Relaxed structures from a DFT study of SiH2Cl2 adsorbed on fluorinated bixbyite In2O3(111), with 3.4 bridging F per nm²

They can include metastable forms and reference structures, such as a clean host or a free molecule. Learned potentials proposed many of the starting structures, and made any amorphous part.

A slab (Cl2F12H2In48O66Si), relaxed in r2SCAN+rVV10 with the first 43 atoms held:
131
Lattice="14.3236 0 0 -7.1618 12.4046 0 0 0 30" pbc="T T F"
F 4.151 0.143 5.001
F 12.12 3.526 5
F 5.206 8.733 5
F -0.077 6.39 5.285
F 1.662 9.144 5.285
F -1.592 9.274 5.285
O 3.451 6.006 5.653
O -3.689 6.41 5.653
O 0.231 12.391 5.653
O 8.844 3.03 5.839
O 5.36 3.228 5.839
O 7.274 6.145 5.839
O 10.521 0.148 5.889
O 2.026 3.216 5.889
O 8.93 9.039 5.889
In -1.907 5.341 6.19
In 3.485 8.084 6.189
In -1.586 11.382 6.19
In 3.672 1.929 6.34
In 7.034 1.99 6.258
In 10.812 2.217 6.339
In 9.079 5.097 6.258
In 5.365 5.315 6.258
In 6.994 8.256 6.339
In -0.003 8.269 6.433
In 1.715 5.209 6.535
In -3.512 8.311 6.535
In 1.789 11.287 6.535
In 0.351 2.24 6.654
In -5.401 10.977 6.654
In 5.042 11.591 6.654
O 1.878 0.639 6.799
O 12.827 1.309 6.797
O 6.772 10.455 6.797
O -0.246 4.362 7.107
O 3.502 10.012 7.106
O -3.265 10.432 7.107
O 5.278 0.785 7.202
O 11.001 4.179 7.202
O 5.2 7.438 7.201
O -1.668 7.31 7.318
O 1.661 7.307 7.317
O -0.001 10.191 7.318
O 7.314 2.241 8.328
O 5.453 4.939 8.322
O 8.722 5.206 8.328
O 10.559 1.849 8.539
O 3.479 2.338 8.53
O 7.444 8.221 8.527
O 1.926 4.874 8.711
O -3.91 8.281 8.707
O 1.971 11.648 8.703
O 0.291 2.034 8.841
O -5.561 11.136 8.834
O 5.262 11.652 8.831
In 12.541 1.353 9.148
In 6.879 10.184 9.149
In 2.061 0.869 9.152
In 5.422 1.282 9.209
In 10.494 4.048 9.21
In 5.565 7.066 9.204
In -0.004 4.152 9.327
In -3.58 10.328 9.314
In 3.574 10.339 9.309
In 7.157 4.13 9.365
In 8.758 1.201 9.465
In 3.825 4.214 9.454
In 1.791 6.923 9.475
In 8.889 6.981 9.45
In -2.066 7.387 9.475
In 0.273 10.485 9.471
O -0.305 6.246 9.818
O 1.898 9.034 9.777
O -1.605 9.525 9.793
O 5.182 9.043 9.928
O -3.26 12.369 9.927
O -1.926 3.4 9.955
O 6.879 0.04 10.128
O 10.832 5.922 10.148
O 3.776 6.412 10.11
O 5.598 3.038 10.377
O 8.883 3.321 10.372
O 6.994 6.031 10.371
O 12.654 0.944 11.292
O 1.663 0.972 11.29
O 7.162 10.478 11.291
O 3.314 4.067 11.444
O 8.991 7.513 11.44
O 9.122 0.845 11.467
O -3.887 10.213 11.515
O 3.626 10.665 11.511
O 0.217 3.971 11.582
O 1.54 6.975 11.759
O -1.903 7.601 11.808
O 0.376 10.192 11.828
In -0.32 6.086 12.028
In 2.121 9.083 11.969
In -1.766 9.674 11.979
In -1.681 3.006 12.097
In 5.358 9.403 12.1
In -3.656 12.347 12.095
In -7.156 12.394 12.157
In 7.331 0 12.324
In 3.51 6.044 12.31
In 10.58 6.394 12.307
In 10.833 0.178 12.449
In 8.945 2.958 12.449
In 8.726 9.316 12.443
In 1.901 2.927 12.455
In 5.234 3.157 12.456
In 7.251 6.292 12.453
O 3.802 8.128 12.746
O -1.774 11.614 12.744
O -2.103 5.041 12.841
O 8.935 5.063 12.843
O 7.049 2.109 12.867
O 5.456 5.227 12.86
O 3.669 1.835 13.003
O 10.888 2.269 12.993
O 6.913 8.311 13.011
F 0.078 1.852 13.315
F -5.558 11.411 13.322
F 5.496 11.512 13.317
F 2.248 4.735 13.642
F -4.155 8.156 13.625
F 1.954 11.909 13.636
H -1.422 3.561 14.524
Cl -0.382 6.441 14.611
Si -1.974 4.936 14.706
H 10.979 5.508 14.768
Cl -1.845 4.777 16.829

A slab (Cl2F12H2In48O66Si), relaxed in r2SCAN+rVV10 with the first 43 atoms held:
131
Lattice="14.3236 0 0 -7.1618 12.4046 0 0 0 30" pbc="T T F"
F 4.151 0.143 5.001
F 12.12 3.526 5
F 5.206 8.733 5
F -0.077 6.39 5.285
F 1.662 9.144 5.285
F -1.592 9.274 5.285
O 3.451 6.006 5.653
O -3.689 6.41 5.653
O 0.231 12.391 5.653
O 8.844 3.03 5.839
O 5.36 3.228 5.839
O 7.274 6.145 5.839
O 10.521 0.148 5.889
O 2.026 3.216 5.889
O 8.93 9.039 5.889
In -1.907 5.341 6.19
In 3.485 8.084 6.189
In -1.586 11.382 6.19
In 3.672 1.929 6.34
In 7.034 1.99 6.258
In 10.812 2.217 6.339
In 9.079 5.097 6.258
In 5.365 5.315 6.258
In 6.994 8.256 6.339
In -0.003 8.269 6.433
In 1.715 5.209 6.535
In -3.512 8.311 6.535
In 1.789 11.287 6.535
In 0.351 2.24 6.654
In -5.401 10.977 6.654
In 5.042 11.591 6.654
O 1.878 0.639 6.799
O 12.827 1.309 6.797
O 6.772 10.455 6.797
O -0.246 4.362 7.107
O 3.502 10.012 7.106
O -3.265 10.432 7.107
O 5.278 0.785 7.202
O 11.001 4.179 7.202
O 5.2 7.438 7.201
O -1.668 7.31 7.318
O 1.661 7.307 7.317
O -0.001 10.191 7.318
O 7.314 2.252 8.319
O 5.456 4.934 8.314
O 8.715 5.204 8.319
O 10.56 1.851 8.543
O 3.474 2.335 8.535
O 7.442 8.225 8.523
O 1.927 4.872 8.712
O -3.912 8.278 8.708
O 1.974 11.649 8.702
O 0.293 2.049 8.849
O -5.552 11.131 8.845
O 5.257 11.65 8.832
In 12.547 1.351 9.139
In 2.057 0.867 9.165
In 5.411 1.288 9.206
In 10.481 4.032 9.202
In 5.578 7.068 9.199
In 6.878 10.189 9.153
In -0.01 4.18 9.329
In 3.565 10.329 9.326
In 7.15 4.129 9.356
In 8.881 6.979 9.434
In -3.559 10.319 9.35
In 8.748 1.199 9.455
In 3.828 4.214 9.456
In 1.819 6.927 9.46
In -2.078 7.382 9.466
In 0.273 10.491 9.479
O -0.307 6.264 9.818
O 1.909 9.023 9.79
O -1.596 9.516 9.836
O 5.188 9.041 9.932
O -3.268 12.371 9.946
O -1.925 3.411 9.958
O 6.878 0.076 10.109
O 3.811 6.39 10.098
O 10.805 5.89 10.151
O 5.59 3.044 10.376
O 8.868 3.33 10.369
O 6.999 6.022 10.372
O 12.671 0.943 11.275
O 1.657 0.995 11.312
O 7.156 10.485 11.3
O 8.957 7.54 11.416
O 9.132 0.867 11.46
O 3.314 4.065 11.456
O 3.624 10.655 11.533
O 0.179 4.045 11.619
O -3.856 10.201 11.565
O 1.606 6.916 11.673
O -2.004 7.536 11.714
O 0.423 10.288 11.718
In -0.293 6.2 12.04
In 2.063 9.055 12.03
In -1.652 3.003 12.072
In 5.34 9.397 12.1
In -1.669 9.616 12.076
In -3.625 12.332 12.114
In -7.154 12.4 12.166
In 7.34 0.019 12.309
In 3.53 6.045 12.297
In 10.544 6.424 12.268
In 10.841 0.182 12.427
In 8.954 2.968 12.435
In 7.253 6.306 12.448
In 8.72 9.334 12.441
In 1.893 2.941 12.457
In 5.236 3.154 12.455
O 3.787 8.122 12.757
O -1.742 11.603 12.758
O 7.062 2.13 12.871
O 10.916 2.306 12.923
O 8.972 5.085 12.862
O 5.47 5.225 12.865
O 3.67 1.834 13.01
O 6.905 8.32 13.019
O -2.007 5.098 13.106
F 0.031 1.916 13.321
F -5.571 11.425 13.34
F 5.5 11.565 13.336
F 2.186 4.749 13.643
F -4.201 8.112 13.641
F 1.976 11.971 13.647
Cl -0.108 8.157 13.916
Si -1.837 5.213 14.768
H -0.392 5.278 15.064
H -2.612 6.381 15.226
Cl 11.757 3.551 15.692

A slab (Cl2F12H2In48O66Si), relaxed in r2SCAN+rVV10 with the first 43 atoms held:
131
Lattice="14.3236 0 0 -7.1618 12.4046 0 0 0 30" pbc="T T F"
F 4.151 0.143 5.001
F 12.12 3.526 5
F 5.206 8.733 5
F -0.077 6.39 5.285
F 1.662 9.144 5.285
F -1.592 9.274 5.285
O 3.451 6.006 5.653
O -3.689 6.41 5.653
O 0.231 12.391 5.653
O 8.844 3.03 5.839
O 5.36 3.228 5.839
O 7.274 6.145 5.839
O 10.521 0.148 5.889
O 2.026 3.216 5.889
O 8.93 9.039 5.889
In -1.907 5.341 6.19
In 3.485 8.084 6.189
In -1.586 11.382 6.19
In 3.672 1.929 6.34
In 7.034 1.99 6.258
In 10.812 2.217 6.339
In 9.079 5.097 6.258
In 5.365 5.315 6.258
In 6.994 8.256 6.339
In -0.003 8.269 6.433
In 1.715 5.209 6.535
In -3.512 8.311 6.535
In 1.789 11.287 6.535
In 0.351 2.24 6.654
In -5.401 10.977 6.654
In 5.042 11.591 6.654
O 1.878 0.639 6.799
O 12.827 1.309 6.797
O 6.772 10.455 6.797
O -0.246 4.362 7.107
O 3.502 10.012 7.106
O -3.265 10.432 7.107
O 5.278 0.785 7.202
O 11.001 4.179 7.202
O 5.2 7.438 7.201
O -1.668 7.31 7.318
O 1.661 7.307 7.317
O -0.001 10.191 7.318
O 7.309 2.248 8.33
O 5.463 4.95 8.331
O 8.722 5.22 8.333
O 10.548 1.842 8.533
O 3.483 2.346 8.535
O 7.453 8.217 8.547
O 1.941 4.872 8.707
O -3.913 8.284 8.713
O 1.964 11.644 8.706
O 0.293 2.023 8.831
O -5.565 11.138 8.831
O 5.257 11.65 8.832
In 2.062 0.87 9.145
In 12.537 1.353 9.144
In 6.876 10.186 9.145
In 5.42 1.292 9.209
In 10.49 4.043 9.203
In 5.582 7.067 9.205
In 0.001 4.141 9.312
In -3.581 10.334 9.309
In 3.566 10.337 9.307
In 7.168 4.139 9.369
In 8.752 1.2 9.464
In 3.831 4.221 9.466
In 1.788 6.918 9.469
In 8.907 6.987 9.502
In -2.062 7.395 9.476
In 0.262 10.486 9.474
O -0.299 6.242 9.777
O 1.889 9.028 9.78
O -1.613 9.537 9.796
O -1.928 3.392 9.925
O 5.176 9.043 9.925
O -3.263 12.379 9.924
O 6.872 0.045 10.127
O 10.831 5.92 10.127
O 3.784 6.42 10.113
O 5.597 3.052 10.382
O 8.885 3.318 10.38
O 7.021 6.046 10.392
O 1.657 0.971 11.284
O 12.642 0.955 11.287
O 7.153 10.486 11.292
O 9.113 0.836 11.467
O 0.258 3.929 11.517
O 3.327 4.091 11.477
O 9.077 7.487 11.534
O -3.912 10.225 11.496
O 3.612 10.658 11.512
O 1.522 6.95 11.759
O -1.874 7.603 11.787
O 0.36 10.192 11.831
In -0.341 6.04 11.977
In 2.094 9.073 11.966
In -1.793 9.666 11.994
In -1.709 3.042 12.087
In 5.339 9.402 12.089
In -3.666 12.347 12.09
In 14.311 0.008 12.151
In 3.518 6.062 12.297
In 10.664 6.266 12.311
In 0.157 12.396 12.322
In 10.829 0.174 12.446
In 1.896 2.911 12.423
In 8.7 9.34 12.436
In 8.949 2.93 12.46
In 5.239 3.162 12.462
In 7.286 6.279 12.476
O -2.013 5.02 12.745
O -1.789 11.612 12.745
O 3.777 8.131 12.76
O 7.041 2.098 12.877
O 8.95 5.022 12.871
O 5.465 5.236 12.877
O 3.663 1.839 12.998
O 10.887 2.242 13.009
O 6.893 8.303 12.976
F 0.048 1.876 13.323
F -5.579 11.452 13.318
F 5.488 11.51 13.317
F 1.944 11.906 13.641
F 2.155 4.719 13.686
Cl -3.978 8.29 14.155
F 0.098 6.46 14.274
H -0.1 3.992 14.799
Si 0.12 5.302 15.422
H 1.346 5.477 16.204
Cl -1.491 5.729 16.588
